Relaxed crystal structures

InGa3AsP3 (Amm2), relaxed in r2SCAN+rVV10:
{"group": "Amm2", "cell": {"a": 3.948, "b": 7.94, "c": 11.227}, "sites": [["In", "2a", 0, 0, 0], ["Ga", "2a", 0, 0, 0.5057], ["Ga", "4e", 0.5, 0.2545, 0.2577], ["As", "2b", 0.5, 0, 0.1418], ["P", "2b", 0.5, 0, 0.6311], ["P", "4d", 0, 0.2392, 0.3757]]}

InGa3AsP3 (Cm), relaxed in r2SCAN+rVV10:
{"group": "Cm", "cell": {"a": 13.144, "b": 3.945, "c": 6.871, "beta": 99.95}, "sites": [["In", "2a", 0.997, 0, 0.991], ["Ga", "2a", 0.2468, 0, 0.7442], ["Ga", "2a", 0.5, 0, 0.506], ["Ga", "2a", 0.7581, 0, 0.2565], ["As", "2a", 0.5709, 0, 0.2066], ["P", "2a", 0.8014, 0, 0.9315], ["P", "2a", 0.0645, 0, 0.6719], ["P", "2a", 0.3172, 0, 0.4416]]}

InGa2AsP2 (Imm2), relaxed in r2SCAN+rVV10:
{"group": "Imm2", "cell": {"a": 3.975, "b": 3.992, "c": 17.072}, "sites": [["In", "2a", 0, 0, 0], ["Ga", "2a", 0, 0, 0.6784], ["Ga", "2a", 0, 0, 0.3329], ["As", "2b", 0, 0.5, 0.5967], ["P", "2b", 0, 0.5, 0.2558], ["P", "2b", 0, 0.5, 0.9094]]}

InGa2AsP2 (Cm), relaxed in r2SCAN+rVV10:
{"group": "Im", "cell": {"a": 11.97, "b": 3.991, "c": 5.665, "beta": 90.16}, "sites": [["In", "2a", 0, 0, 0], ["Ga", "2a", 0.3272, 0, -0.0157], ["Ga", "2a", 0.661, 0, 0.0006], ["P", "2a", 0.1703, 0, 0.7315], ["P", "2a", 0.4963, 0, 0.7731], ["As", "2a", 0.8208, 0, 0.7328]]}

InGa2AsP2 (C2), relaxed in r2SCAN+rVV10:
{"group": "C2", "cell": {"a": 16.906, "b": 5.667, "c": 5.651, "beta": 90.13}, "sites": [["In", "4c", 0.0846, 0.995, 0.2471], ["Ga", "4c", 0.0825, 0.5037, 0.7523], ["Ga", "4c", 0.2518, -0.0032, 0.7614], ["P", "2a", 0, 0.2732, 0], ["P", "2b", 0, 0.727, 0.5], ["As", "4c", 0.1707, 0.2597, 0.5179], ["P", "4c", 0.1697, 0.7371, 0.9834]]}
